Relaxed point defects in Zn4V2O9 (P21)

Each is one defect in a periodic cell, named by the atoms that it adds and removes. Nearby atoms may have rearranged, and its site needn't be the most stable one. Unless it was free, the lattice is the bulk crystal's, which may come from another functional.

Sn in place of one V atom (O72SnV15Zn32, charge +3), loosely relaxed in r2SCAN:
120
Lattice="-4.9791 0 -9.1552 9.668 -8.1349 -0.0451 -9.668 -8.1349 0.0451" pbc="T T T"
V -3.521 -14.932 -8.891
V -9.62 -6.696 -8.942
V 0.059 -6.715 -8.941
O -1.802 -3.103 -8.837
O -6.611 -12.38 -8.716
O -6.564 -4.418 -8.694
O -1.969 -11.355 -8.645
Zn -3.39 -10.045 -8.508
O -5.196 -6.687 -8.527
Zn -3.498 -2.189 -8.537
O -8.773 -10.735 -8.24
O -5.203 -14.715 -8.148
O 0.789 -10.736 -8.064
O -9.567 -5.257 -8.072
O 0.111 -5.245 -8.142
O -6.412 -9.539 -7.963
O -6.258 -1.713 -8.011
O -2.572 -6.255 -7.869
O -0.398 -7.902 -7.783
O -9.692 -7.935 -7.716
O -2.477 -14.493 -7.57
Zn 3.824 -8.183 -7.32
Zn -2.091 -4.453 -7.305
Zn -5.525 -12.94 -7.175
Zn -2.189 -12.598 -7.121
Zn -5.422 -4.953 -7.104
O -3.943 -3.589 -7.129
Zn -8.348 -9.204 -7.004
Zn -5.398 -8.08 -7.043
O -3.649 -9.011 -6.868
O -4.021 -11.891 -6.808
Zn 0.81 -9.2 -6.818
Zn 0.972 -4.032 -6.824
Zn 0.986 -12.22 -6.745
Zn -2.036 -7.856 -6.616
O 2.187 -7.876 -6.281
O 5.339 -8.699 -6.201
Zn -10.833 -7.426 -6.213
O 2.519 -5.136 -6.169
O -7.158 -7.926 -6.042
O -7.175 -5.113 -6.024
O -4.871 -6.491 -5.893
O -0.832 -3.982 -5.897
O -0.855 -12.07 -5.787
O -10.759 -9.313 -5.716
O -8.106 -10.61 -5.584
O -0.844 -9.172 -5.595
Zn -4.196 -2.49 -5.568
O 1.453 -10.655 -5.469
Zn -4.015 -10.402 -5.535
V 2.234 -6.535 -5.191
V -7.56 -6.542 -5.095
O -3.73 -13.405 -5.025
O -2.29 -6.673 -5.011
O -9.275 -6.613 -4.878
V -1.117 -2.588 -4.849
O -2.286 -15.004 -4.747
V -0.976 -10.652 -4.747
Sn 5.514 -7.524 -4.664
O -5.609 -10.436 -4.488
V -3.938 -6.592 -4.46
O 3.982 -10.681 -4.435
O 0.811 -6.359 -4.37
O -2.743 -2.755 -4.269
O -2.616 -10.664 -4.192
V -7.215 -10.584 -4.086
O 3.673 -6.703 -4.139
V 2.381 -10.626 -4.006
O -4.153 -12.909 -3.89
O -6.722 -6.557 -3.595
Zn -0.959 -6.475 -3.621
O -4.206 -5.173 -3.589
O -0.09 -2.493 -3.472
Zn -0.871 -14.616 -3.445
O -4.219 -7.98 -3.423
O -0.067 -10.647 -3.29
O 2.162 -9.087 -3.159
O 2.321 -3.965 -3.232
O -7.519 -9.224 -2.995
O 2.21 -12.008 -2.914
O 5.493 -8.377 -2.947
Zn -2.841 -11.9 -2.598
Zn -3.012 -3.868 -2.609
Zn -6.014 -8.117 -2.412
Zn -5.997 -5.096 -2.352
Zn 3.679 -5.114 -2.434
O -1.325 -4.945 -2.415
O -1.293 -13.086 -2.295
Zn 0.482 -4.127 -2.347
Zn 3.651 -8.316 -2.195
O -1.058 -7.793 -2.198
Zn 0.418 -9.006 -2.137
Zn -2.893 -8.503 -2.051
O -0.916 -15.904 -1.976
Zn 0.48 -12.213 -2.003
Zn -9.22 -9.11 -2.015
Zn 6.97 -8.552 -1.777
O -4.579 -12.072 -1.571
O -2.399 -10.303 -1.417
O -4.663 -3.976 -1.403
O -2.449 -2.32 -1.36
O 1.375 -5.6 -1.318
O -5.057 -9.364 -1.16
O 3.939 -6.61 -1.185
O 1.227 -13.794 -0.951
O -5.963 -6.673 -0.958
O 0.25 -2.706 -0.865
O 4.366 -9.503 -0.846
Zn -1.457 -6.12 -0.835
Zn -1.408 -14.209 -0.66
O -3.194 -6.994 -0.665
O 0.209 -10.676 -0.645
O 1.662 -8.355 -0.579
V -4.97 -10.848 -0.377
O 6.641 -7.143 -0.323
V 4.586 -10.994 -0.182
O -8.199 -8.481 -0.11
V 1.416 -6.715 -0.063
V -1.369 -2.817 -0.115
V -1.459 -10.72 -0.033

Sn in place of one V atom (O72SnV15Zn32, atomic moments summing to 0.9 μB), loosely relaxed in r2SCAN:
120
Lattice="-4.9791 0 -9.1552 9.668 -8.1349 -0.0451 -9.668 -8.1349 0.0451" pbc="T T T"
V -6.447 -10.774 -9.143
V -3.607 -6.754 -9.141
V 0.014 -6.736 -8.908
V -9.637 -6.747 -8.79
O -1.85 -11.184 -8.673
O -1.841 -3.096 -8.743
O -6.618 -12.394 -8.622
O -6.617 -4.324 -8.61
Zn -3.475 -2.032 -8.482
O -5.192 -14.751 -8.447
Zn -3.523 -10.216 -8.39
O -5.25 -6.681 -8.447
O 0.842 -10.651 -8.175
O -8.818 -10.695 -8.111
O 3.382 -9.668 -8.014
O -9.427 -5.282 -8.008
O 0.096 -5.29 -8.047
O -6.377 -9.608 -7.919
O -0.404 -7.976 -7.77
O -2.592 -6.308 -7.794
O -9.885 -8.007 -7.651
O -2.288 -14.453 -7.64
Zn -2.108 -4.483 -7.258
Zn -2.131 -12.606 -7.168
Zn -5.383 -13.183 -7.108
Zn 4.223 -8.125 -7.117
Zn -5.404 -4.986 -7.066
O -3.956 -11.887 -7.001
Zn -5.464 -8.144 -6.975
O -3.933 -3.74 -7.022
Zn 0.954 -9.1 -6.852
O -3.622 -0.894 -6.87
Zn 1.064 -12.154 -6.791
Zn -8.583 -9.172 -6.753
O -3.69 -9.052 -6.808
Zn 1.04 -4.079 -6.801
Zn -2.069 -7.91 -6.57
Zn -11.656 -7.911 -6.46
O 2.373 -7.897 -6.186
O 2.569 -5.086 -6.08
O -7.259 -7.889 -6.042
O -7.103 -5.039 -5.994
O -0.841 -3.913 -5.865
O -4.858 -14.792 -5.811
O -0.813 -12.028 -5.847
O -4.902 -6.578 -5.835
Zn -4.046 -10.57 -5.577
O 1.463 -10.566 -5.572
O -0.875 -9.18 -5.558
Zn -4.029 -2.389 -5.634
O -8.119 -10.67 -5.509
O -10.509 -9.218 -5.506
V 2.213 -6.51 -5.126
O -2.332 -6.732 -4.951
V -7.423 -6.469 -5.03
O -2.301 -14.883 -4.86
V -1.02 -10.67 -4.764
V -1.049 -2.567 -4.762
O 4.073 -10.246 -4.654
O 0.608 -6.375 -4.671
O -9.027 -6.358 -4.572
O -5.566 -10.502 -4.457
V -3.952 -14.769 -4.36
V -3.974 -6.603 -4.381
O -2.657 -10.8 -4.21
V 2.48 -10.433 -4.17
O -2.689 -2.65 -4.215
V -7.182 -10.596 -4.053
O 3.19 -6.562 -3.693
O -4.142 -13.253 -3.602
O -6.456 -6.526 -3.586
Zn -0.951 -6.503 -3.583
O -4.101 -5.116 -3.614
Zn -0.901 -14.637 -3.525
O -0.101 -10.653 -3.301
O -4.166 -7.976 -3.291
O 5.525 -7.97 -3.282
O -0.084 -2.557 -3.337
O 2.349 -11.843 -3.209
O -7.527 -9.126 -3.185
O 2.089 -9.05 -3.149
O 2.303 -3.843 -3.025
Zn -2.944 -11.992 -2.586
Zn -2.998 -3.856 -2.573
Zn -6.014 -8.166 -2.368
Zn 3.648 -8.114 -2.407
Zn 3.734 -5.063 -2.432
O -1.315 -13.121 -2.306
O -1.34 -4.983 -2.348
Zn 0.444 -12.158 -2.169
Zn -6.211 -5.047 -2.202
Zn 0.467 -4.126 -2.178
O -1.013 -15.968 -2.121
Zn -9.244 -9.123 -2.063
Zn 0.407 -9.045 -2.067
O -1.064 -7.809 -2.146
Zn 6.823 -8.551 -1.936
Zn -2.895 -8.546 -1.916
O 1.591 -13.421 -1.367
O -4.605 -12.076 -1.396
O -2.442 -10.376 -1.377
O -4.723 -3.949 -1.405
O -2.456 -2.275 -1.376
O 4.516 -9.371 -1.152
O 1.295 -5.642 -1.239
O -5.083 -9.384 -1.11
O 3.853 -6.586 -1.069
O -5.901 -6.697 -0.929
Zn -1.517 -6.12 -0.755
Zn -1.47 -14.262 -0.701
O 0.182 -10.698 -0.681
O 0.191 -2.717 -0.71
O -8.014 -8.622 -0.592
O 1.586 -8.383 -0.492
O -3.173 -7.118 -0.46
O 6.535 -7.136 -0.45
V -4.999 -10.833 -0.259
V 4.633 -10.817 -0.302
Sn -8.017 -6.749 -0.044
V -1.439 -2.706 -0.013

Sn in place of one V atom (O72SnV15Zn32, charge +2, atomic moments summing to 0.9 μB), loosely relaxed in r2SCAN:
120
Lattice="-4.9791 0 -9.1552 9.668 -8.1349 -0.0451 -9.668 -8.1349 0.0451" pbc="T T T"
V -3.542 -14.92 -8.873
V -9.601 -6.691 -8.949
V 0.047 -6.722 -8.943
O -1.806 -3.092 -8.809
O -6.61 -12.375 -8.698
O -1.93 -11.337 -8.679
O -6.555 -4.392 -8.696
O -5.206 -6.667 -8.513
Zn -3.501 -2.179 -8.52
Zn -3.463 -10.142 -8.436
O -8.771 -10.747 -8.225
O -5.207 -14.691 -8.116
O 0.806 -10.715 -8.074
O 0.123 -5.254 -8.139
O -9.521 -5.244 -8.106
O -6.43 -9.52 -8
O -6.227 -1.679 -8.032
O -2.578 -6.237 -7.868
O -0.409 -7.902 -7.774
O -9.673 -7.916 -7.707
O -2.479 -14.467 -7.577
Zn 3.826 -8.167 -7.274
Zn -2.091 -4.445 -7.29
Zn -5.477 -12.884 -7.131
Zn -2.246 -12.564 -7.122
Zn -5.417 -4.934 -7.102
O -3.941 -3.565 -7.1
O -4.022 -11.71 -7.026
Zn -8.343 -9.212 -6.994
Zn -5.404 -8.074 -7.041
Zn 0.987 -12.218 -6.756
Zn 0.799 -9.198 -6.813
O -3.66 -8.969 -6.849
Zn 1.011 -4.064 -6.822
Zn -2.045 -7.856 -6.619
O 2.175 -7.884 -6.281
O 5.335 -8.66 -6.159
Zn -10.821 -7.466 -6.217
O 2.574 -5.144 -6.143
O -7.15 -7.934 -6.038
O -7.163 -5.099 -6.03
O -4.872 -6.474 -5.885
O -0.805 -4.044 -5.877
O -0.864 -12.082 -5.819
O -10.68 -9.402 -5.807
O -8.072 -10.634 -5.59
Zn -4.039 -10.41 -5.555
O -0.862 -9.188 -5.593
O 1.447 -10.657 -5.473
Zn -4.183 -2.438 -5.537
V 2.226 -6.548 -5.176
V -7.518 -6.534 -5.091
O -4.028 -13.452 -5.038
O -2.289 -6.674 -5.01
V -1.08 -2.62 -4.868
V -0.997 -10.676 -4.761
O -9.21 -6.589 -4.838
O -2.187 -15.124 -4.748
Sn 5.576 -7.422 -4.653
O -5.609 -10.417 -4.475
V -3.935 -6.596 -4.456
O 3.976 -10.7 -4.429
O 0.774 -6.35 -4.404
O -2.712 -2.738 -4.28
O -2.643 -10.722 -4.219
V -7.212 -10.582 -4.075
O 3.593 -6.791 -4.078
V 2.371 -10.647 -4.006
O -4.319 -12.93 -3.807
O -6.668 -6.556 -3.596
Zn -0.963 -6.481 -3.615
O -4.177 -5.18 -3.578
O -0.056 -2.493 -3.486
Zn -0.87 -14.626 -3.44
O -4.204 -7.994 -3.424
O -0.087 -10.671 -3.308
O 2.327 -3.96 -3.217
O 2.145 -9.13 -3.13
O -7.513 -9.214 -2.987
O 5.507 -8.346 -2.971
O 2.192 -12.039 -2.929
Zn -2.886 -11.943 -2.631
Zn -3.001 -3.85 -2.621
Zn 3.696 -5.141 -2.47
Zn -5.995 -8.122 -2.406
O -1.321 -4.941 -2.416
O -1.317 -13.098 -2.29
Zn 3.659 -8.295 -2.25
Zn -5.99 -5.091 -2.347
Zn 0.489 -4.131 -2.346
O -1.052 -7.806 -2.199
Zn 0.416 -9.032 -2.104
Zn 0.462 -12.225 -2.012
Zn -9.213 -9.106 -2.01
Zn -2.887 -8.522 -2.048
O -0.896 -15.9 -1.938
Zn 6.981 -8.535 -1.805
O -4.595 -12.073 -1.534
O -2.422 -10.335 -1.436
O -4.658 -3.942 -1.431
O -2.433 -2.306 -1.374
O 1.351 -5.627 -1.33
O 3.923 -6.609 -1.177
O -5.051 -9.359 -1.145
O -5.94 -6.662 -0.969
O 1.218 -13.794 -0.948
O 4.39 -9.461 -0.874
O 0.267 -2.704 -0.866
Zn -1.446 -6.118 -0.838
O 0.184 -10.67 -0.685
O -3.175 -7.005 -0.672
Zn -1.417 -14.211 -0.641
O 1.639 -8.364 -0.539
V -4.972 -10.845 -0.358
O 6.625 -7.144 -0.334
V 4.606 -10.953 -0.206
O -8.192 -8.471 -0.086
V 1.41 -6.723 -0.055
V -1.358 -2.795 -0.122
V -1.476 -10.726 -0.048

In in place of one V atom (InO72V15Zn32, charge -2), loosely relaxed in r2SCAN:
120
Lattice="-4.9791 0 -9.1552 9.668 -8.1349 -0.0451 -9.668 -8.1349 0.0451" pbc="T T T"
V -6.55 -10.743 -9.103
V -3.596 -6.754 -9.129
V -0.021 -6.779 -8.898
O -1.841 -11.15 -8.657
V -9.635 -6.754 -8.743
O -1.844 -3.123 -8.731
O -6.625 -12.363 -8.605
O -6.596 -4.326 -8.6
Zn -3.348 -1.865 -8.64
O -5.248 -14.759 -8.419
Zn -3.547 -10.25 -8.382
O -5.237 -6.693 -8.426
O -8.774 -10.772 -8.171
O 0.845 -10.643 -8.158
O 3.373 -9.668 -8.004
O -9.297 -5.304 -7.979
O 0.112 -5.34 -8.041
O -6.488 -9.545 -7.878
O -0.446 -8.019 -7.759
O -2.578 -6.322 -7.781
O -2.091 -14.452 -7.701
O -9.833 -8.096 -7.661
Zn -2.121 -12.633 -7.195
Zn -2.189 -4.473 -7.224
Zn -5.394 -13.209 -7.128
Zn 4.236 -8.147 -7.11
O -3.951 -11.92 -7.016
Zn -5.418 -5.013 -7.025
O -3.974 -3.784 -6.962
O -3.578 -0.868 -6.981
Zn -8.43 -9.177 -6.875
Zn -5.448 -8.144 -6.944
Zn 1.083 -12.147 -6.765
O -3.69 -9.079 -6.8
Zn 0.935 -9.104 -6.832
Zn 0.986 -4.099 -6.785
Zn -11.639 -7.881 -6.505
Zn -2.083 -7.932 -6.534
O 2.312 -7.842 -6.216
O 2.565 -5.05 -6.063
O -7.244 -7.869 -6.003
O -7.099 -5.048 -5.955
O -0.811 -12.019 -5.86
O -0.879 -3.894 -5.883
O -4.876 -14.814 -5.811
O -4.894 -6.603 -5.788
Zn -4.01 -2.35 -5.701
O -8.187 -10.655 -5.559
Zn -4 -10.617 -5.573
O 1.457 -10.562 -5.57
O -0.859 -9.183 -5.497
O -10.623 -9.193 -5.442
V 2.18 -6.482 -5.135
V -7.438 -6.468 -4.985
O -2.322 -14.849 -4.871
O 4.076 -9.833 -4.921
O -2.351 -6.793 -4.903
V -1.098 -2.556 -4.75
V -0.977 -10.698 -4.735
O 0.574 -6.323 -4.676
O -5.589 -10.562 -4.557
O -9.05 -6.344 -4.541
V -3.966 -14.752 -4.369
V 2.596 -10.325 -4.259
V -3.996 -6.658 -4.322
O -2.627 -10.832 -4.196
O -2.745 -2.679 -4.2
V -7.2 -10.614 -4.126
O -4.2 -13.221 -3.653
O 3.148 -6.566 -3.699
Zn -0.959 -6.524 -3.556
Zn -0.934 -14.644 -3.52
O -6.485 -6.545 -3.547
O -4.084 -5.183 -3.527
O 2.802 -11.748 -3.423
O -0.053 -10.753 -3.277
O -7.528 -9.137 -3.321
O -4.226 -8.035 -3.261
O 5.52 -7.922 -3.257
O -0.121 -2.552 -3.331
O 2.089 -9.058 -3.125
O 2.272 -3.833 -3.047
Zn -2.983 -12.022 -2.591
Zn -2.977 -3.875 -2.549
Zn 3.639 -8.116 -2.403
Zn 3.678 -5.078 -2.448
O -1.412 -13.176 -2.255
O -1.33 -5.002 -2.312
Zn -6.158 -8.175 -2.232
Zn -6.186 -5.018 -2.178
Zn 0.459 -4.112 -2.167
O -1.053 -15.995 -2.131
Zn -9.235 -9.094 -2.105
Zn 0.407 -9.074 -2.06
O -1.069 -7.849 -2.143
Zn 0.299 -12.188 -2.017
Zn 6.789 -8.597 -1.932
Zn -2.925 -8.537 -1.895
O 1.675 -13.23 -1.377
O -4.64 -12.136 -1.413
O -2.485 -10.397 -1.389
O -4.672 -3.923 -1.356
O -2.417 -2.291 -1.357
O 4.568 -9.351 -1.161
O 1.301 -5.631 -1.224
O -5.106 -9.449 -1.119
O 3.827 -6.595 -1.066
O -5.759 -6.637 -0.958
O -7.868 -8.552 -0.804
Zn -1.486 -14.367 -0.692
Zn -1.54 -6.138 -0.716
O 0.234 -2.697 -0.693
O 0.09 -10.626 -0.62
O 1.6 -8.376 -0.483
O -3.149 -7.177 -0.41
O 6.493 -7.197 -0.43
V -5.007 -10.89 -0.274
V 4.647 -10.794 -0.284
In 1.655 -14.8 -0.12
V -1.391 -2.71 0.002

In in place of one V atom (InO72V15Zn32), loosely relaxed in r2SCAN:
120
Lattice="-4.9791 0 -9.1552 9.668 -8.1349 -0.0451 -9.668 -8.1349 0.0451" pbc="T T T"
V -3.646 -14.876 -9.054
V -3.648 -6.849 -9.062
V -0.017 -6.781 -8.858
O -1.835 -11.185 -8.769
V -9.661 -6.666 -8.847
O -1.861 -3.078 -8.772
O -6.5 -4.325 -8.663
O -6.717 -12.336 -8.521
Zn -3.49 -10.181 -8.457
O -5.306 -14.796 -8.372
O -5.279 -6.745 -8.369
Zn -3.505 -2.105 -8.34
O -6.339 -9.457 -8.196
O -8.895 -10.583 -8.107
O 0.828 -10.641 -8.084
O 3.458 -9.716 -7.993
O 0.033 -5.3 -8.033
O -9.606 -5.237 -7.935
O -10.087 -7.955 -7.785
O -2.572 -6.352 -7.781
O -2.596 -14.446 -7.745
O -0.411 -8.014 -7.715
Zn -2.086 -12.61 -7.301
Zn -1.993 -4.52 -7.3
Zn -5.418 -13.17 -7.05
Zn -8.38 -12.214 -7.055
O -3.948 -11.945 -7.084
Zn -5.352 -5.032 -7.076
Zn 4.208 -8.21 -6.98
O -3.856 -3.799 -6.99
Zn -8.669 -9.054 -6.835
O -3.666 -9.071 -6.843
Zn -5.539 -8.254 -6.828
Zn 1.01 -12.159 -6.734
Zn 0.903 -9.128 -6.713
O -3.644 -0.955 -6.736
Zn -11.69 -7.954 -6.517
Zn -2.094 -7.919 -6.526
O 2.368 -7.946 -6.143
O -7.423 -7.725 -6.129
O 2.554 -5.109 -6.023
O -7.079 -4.976 -6.014
O -0.645 -3.826 -5.962
O -0.906 -11.977 -5.852
O -7.366 -10.507 -5.939
O -4.87 -14.795 -5.794
O -4.864 -6.629 -5.831
Zn -4.11 -10.636 -5.698
O -10.336 -9.2 -5.564
O 1.521 -10.622 -5.485
O -0.891 -9.176 -5.49
Zn -4.026 -2.51 -5.543
O -5.982 -9.976 -5.431
V 2.196 -6.55 -5.083
V -7.484 -6.371 -5.029
O -2.284 -14.92 -4.919
O -2.338 -6.713 -4.914
V -0.955 -2.563 -4.833
V -1.167 -10.67 -4.731
O 0.59 -6.447 -4.65
O 4.108 -10.46 -4.478
O -9.054 -6.118 -4.489
V -3.929 -14.802 -4.371
V -3.985 -6.582 -4.37
O -2.847 -10.78 -4.221
O -2.57 -2.674 -4.22
V 2.489 -10.575 -4.062
In -7.338 -10.485 -3.829
O 3.167 -6.652 -3.668
O -6.387 -6.419 -3.69
O -4.143 -13.302 -3.577
Zn -0.95 -6.528 -3.551
O -4.101 -5.055 -3.608
Zn -0.933 -14.68 -3.515
O 0.136 -2.638 -3.511
O -0.206 -10.723 -3.323
O 5.52 -8.005 -3.314
O -4.192 -7.939 -3.271
O 2.1 -9.166 -3.103
O 2.294 -11.962 -3.004
O -7.692 -8.707 -3.03
O 2.386 -3.983 -2.809
Zn -2.949 -12.013 -2.583
Zn -2.875 -3.858 -2.573
Zn 3.634 -8.171 -2.385
Zn 3.797 -5.15 -2.362
Zn -5.886 -4.977 -2.373
O -1.351 -13.139 -2.279
Zn -6.079 -7.977 -2.313
O -1.264 -4.984 -2.328
Zn 0.47 -12.29 -2.191
O -1.113 -15.976 -2.085
Zn 0.374 -9.1 -2.078
O -1.08 -7.842 -2.128
Zn 0.558 -4.18 -2.144
Zn -9.242 -8.972 -1.917
Zn 6.734 -8.58 -1.877
Zn -2.923 -8.531 -1.899
O -2.444 -10.381 -1.417
O -4.55 -3.909 -1.353
O -4.556 -12.077 -1.339
O -2.387 -2.273 -1.349
O 1.258 -13.803 -1.191
O -5.164 -9.385 -1.218
O 4.643 -9.346 -1.14
O 3.874 -6.654 -1.056
O 1.24 -5.746 -1.144
O -5.815 -6.494 -1.006
O 0.294 -2.609 -0.776
Zn -1.531 -14.287 -0.716
O 0.224 -10.824 -0.732
Zn -1.453 -6.165 -0.745
O 1.568 -8.457 -0.503
O 6.516 -7.161 -0.365
O -3.163 -7.082 -0.421
V -5.034 -10.792 -0.293
V 4.704 -10.798 -0.272
O -8.107 -8.378 -0.283
V -1.424 -10.764 -0.067
V -1.33 -2.706 -0.036

In in place of one V atom (InO72V15Zn32, charge +2, atomic moments summing to 1.7 μB), loosely relaxed in r2SCAN:
120
Lattice="-4.9791 0 -9.1552 9.668 -8.1349 -0.0451 -9.668 -8.1349 0.0451" pbc="T T T"
V -3.618 -14.927 -9.001
V -9.659 -6.69 -8.922
V 0.079 -6.713 -8.877
O -1.8 -3.118 -8.842
O -6.656 -12.375 -8.701
O -6.548 -4.42 -8.693
O -1.94 -11.38 -8.641
Zn -3.424 -10.128 -8.451
O -5.171 -6.668 -8.549
Zn -3.493 -2.19 -8.537
O -5.249 -14.716 -8.205
O -8.822 -10.665 -8.193
O -9.577 -5.237 -8.075
O 0.137 -5.199 -8.149
O 0.822 -10.729 -8.031
O -6.353 -9.585 -7.958
O -6.218 -1.708 -7.974
O -2.551 -6.265 -7.867
O -2.575 -14.439 -7.717
O -9.953 -7.922 -7.744
O -0.316 -7.844 -7.638
Zn 3.979 -8.211 -7.251
Zn -2.036 -4.466 -7.307
Zn -5.496 -12.9 -7.211
Zn -2.181 -12.622 -7.102
Zn -5.47 -8.071 -7.056
Zn -5.378 -4.937 -7.107
O -3.889 -3.606 -7.131
O -3.997 -11.789 -6.958
O -3.669 -8.969 -6.88
Zn 0.866 -9.187 -6.761
Zn -8.628 -9.138 -6.848
Zn 1.072 -4.036 -6.843
Zn 0.992 -12.237 -6.725
Zn -2.047 -7.863 -6.6
Zn -11.474 -7.766 -6.446
O -4.002 -0.56 -6.31
O 2.349 -7.94 -6.186
O -7.283 -7.872 -6.129
O 2.597 -5.169 -6.142
O -7.11 -5.037 -6.028
O -4.855 -6.512 -5.924
O -0.772 -4.03 -5.877
O -0.852 -12.098 -5.781
O -10.555 -9.359 -5.744
O -8.071 -10.638 -5.573
Zn -4.045 -10.378 -5.584
O -0.9 -9.219 -5.581
Zn -4.11 -2.451 -5.595
O 1.411 -10.642 -5.436
O -4.179 -13.338 -5.125
V 2.285 -6.555 -5.131
V -7.45 -6.479 -5.08
O -2.305 -6.674 -5.003
O -2.268 -14.931 -4.897
V -1.034 -2.628 -4.848
V -1.023 -10.694 -4.74
O 3.999 -10.602 -4.554
In 5.553 -7.59 -4.575
O -9.034 -6.387 -4.57
O -5.601 -10.369 -4.483
V -3.958 -6.588 -4.455
O 0.797 -6.405 -4.416
O -2.667 -2.722 -4.292
O -2.682 -10.775 -4.209
V -7.202 -10.556 -4.071
O -4.378 -12.827 -4.01
V 2.42 -10.617 -4.033
O 3.603 -6.682 -3.962
O -6.425 -6.562 -3.68
Zn -0.957 -6.477 -3.626
O -4.129 -5.129 -3.622
Zn -0.969 -14.639 -3.538
O -0.045 -2.52 -3.453
O -4.135 -7.98 -3.391
O -0.127 -10.656 -3.276
O 2.331 -3.916 -3.19
O 2.166 -9.13 -3.119
O 2.247 -12.012 -2.97
O -7.528 -9.164 -3.028
O 5.458 -8.545 -2.87
Zn -2.871 -11.883 -2.55
Zn -2.992 -3.825 -2.613
Zn -5.969 -8.117 -2.438
Zn -5.945 -5.075 -2.373
O -1.322 -4.951 -2.408
O -1.355 -13.092 -2.326
Zn 3.533 -5.16 -2.294
Zn 0.483 -4.141 -2.32
Zn 3.669 -8.337 -2.172
O -1.03 -7.783 -2.182
Zn 0.464 -12.238 -2.103
Zn 0.422 -9.031 -2.114
O -0.944 -15.909 -2.012
Zn -9.225 -9.094 -2.028
Zn -2.862 -8.484 -1.997
Zn 6.959 -8.553 -1.764
O -4.598 -12.105 -1.582
O -2.429 -10.286 -1.384
O -4.66 -3.894 -1.438
O 1.449 -5.617 -1.348
O -2.426 -2.324 -1.334
O -5.108 -9.398 -1.172
O 1.174 -13.834 -1.103
O 3.929 -6.653 -1.085
O -5.916 -6.629 -1.017
O 0.255 -2.713 -0.853
Zn -1.481 -6.128 -0.825
Zn -1.451 -14.202 -0.709
O 0.221 -10.715 -0.681
O 4.331 -9.45 -0.704
O 1.65 -8.374 -0.549
O -3.174 -7.067 -0.54
V -4.962 -10.86 -0.371
O 6.636 -7.144 -0.297
O -8.203 -8.491 -0.166
V 4.604 -10.973 -0.146
V 1.442 -6.731 -0.063
V -1.357 -2.81 -0.084
V -1.433 -10.724 -0.033

In in place of one V atom (InO72V15Zn32, charge -1, atomic moments summing to 0.9 μB), loosely relaxed in r2SCAN:
120
Lattice="-4.9791 0 -9.1552 9.668 -8.1349 -0.0451 -9.668 -8.1349 0.0451" pbc="T T T"
V -3.585 -6.732 -9.139
V -6.397 -2.721 -9.146
V 0.112 -6.698 -8.931
V -9.712 -6.674 -8.788
O -1.851 -11.241 -8.719
O -1.79 -3.058 -8.693
O -6.574 -12.378 -8.643
O -6.65 -4.343 -8.602
O -5.233 -6.662 -8.454
Zn -3.444 -2 -8.504
O -5.277 -14.801 -8.353
Zn -3.496 -10.225 -8.411
O -8.747 -10.685 -8.15
O 0.805 -10.63 -8.094
O 0.147 -5.249 -8.078
O 3.385 -9.724 -7.952
O -6.319 -9.597 -7.953
O -9.336 -5.269 -7.973
O -0.31 -7.92 -7.773
O -2.569 -6.297 -7.791
O -2.101 -14.441 -7.675
O -9.856 -8.023 -7.738
Zn -2.111 -4.465 -7.242
Zn -5.403 -13.207 -7.112
Zn -2.134 -12.62 -7.144
Zn 4.195 -8.151 -7.096
Zn -5.388 -4.983 -7.069
O -3.959 -11.915 -7.017
Zn -5.423 -8.139 -6.994
O -3.931 -3.733 -7.023
O -3.634 -0.873 -6.867
Zn -8.572 -9.146 -6.792
Zn 0.958 -9.115 -6.774
O -3.637 -9.049 -6.839
Zn 1.057 -4.066 -6.81
Zn 1.098 -12.146 -6.745
Zn -2.008 -7.897 -6.602
Zn -11.665 -7.881 -6.458
O -7.234 -7.877 -6.104
O 2.374 -7.927 -6.13
O 2.565 -5.089 -6.062
O -7.053 -5.027 -5.954
O -0.824 -3.906 -5.867
O -0.801 -12.014 -5.833
O 4.773 -6.676 -5.814
O -4.873 -6.604 -5.814
O -8.126 -10.652 -5.551
Zn -4.044 -10.569 -5.621
O -0.832 -9.189 -5.589
Zn -4.04 -2.377 -5.637
O 1.563 -10.615 -5.489
O -10.506 -9.199 -5.545
V -7.444 -6.485 -5.061
V 2.195 -6.514 -5.111
O -2.324 -14.854 -4.851
O -2.309 -6.756 -4.938
V -1.04 -10.664 -4.759
V -1.026 -2.542 -4.779
O -9.074 -6.364 -4.704
O 0.576 -6.386 -4.7
O -5.563 -10.513 -4.507
O 4.127 -10.423 -4.497
V -3.944 -6.634 -4.377
V -3.964 -14.761 -4.341
O -2.682 -10.777 -4.222
O -2.667 -2.64 -4.227
V -7.178 -10.583 -4.097
V 2.52 -10.553 -4.05
O -4.229 -13.239 -3.61
O -6.548 -6.551 -3.587
O 3.101 -6.579 -3.642
O -4.115 -5.132 -3.579
Zn -0.861 -14.606 -3.539
Zn -0.936 -6.515 -3.548
O -0.099 -10.653 -3.327
O -7.525 -9.101 -3.289
O -4.209 -7.97 -3.292
O 5.496 -7.967 -3.271
O -0.075 -2.536 -3.349
O 2.134 -9.136 -3.094
O 2.353 -11.949 -2.993
O 2.295 -3.81 -3.037
Zn -3.041 -11.969 -2.6
Zn -2.923 -3.822 -2.589
O -1.477 -13.1 -2.38
Zn 3.644 -8.107 -2.363
Zn 3.683 -5.06 -2.422
Zn -5.863 -5.044 -2.409
Zn -6.136 -8.144 -2.262
O -1.315 -4.979 -2.339
O -1.04 -16.014 -2.213
Zn 0.451 -12.144 -2.17
Zn 0.48 -4.104 -2.18
Zn -9.213 -9.078 -2.073
Zn 0.4 -9.045 -2.055
O -1.079 -7.824 -2.124
Zn -2.944 -8.527 -1.87
Zn 6.823 -8.535 -1.939
O 0.725 -13.899 -1.518
O -4.66 -12.027 -1.414
O -2.43 -10.375 -1.402
O -4.587 -3.896 -1.378
O -2.438 -2.241 -1.33
O 1.348 -5.615 -1.235
O 4.533 -9.352 -1.099
O -5.05 -9.335 -1.114
O 3.917 -6.566 -1.065
O -5.943 -6.505 -0.997
Zn -1.226 -14.296 -0.819
O 0.217 -10.705 -0.71
O -7.899 -8.7 -0.68
Zn -1.566 -6.096 -0.725
O 0.193 -2.758 -0.68
O 1.616 -8.354 -0.504
O 6.637 -7.054 -0.491
O -3.254 -7.045 -0.521
V -4.98 -10.789 -0.256
V 4.661 -10.808 -0.27
V -1.454 -10.769 -0.012
In -7.999 -6.822 0.015
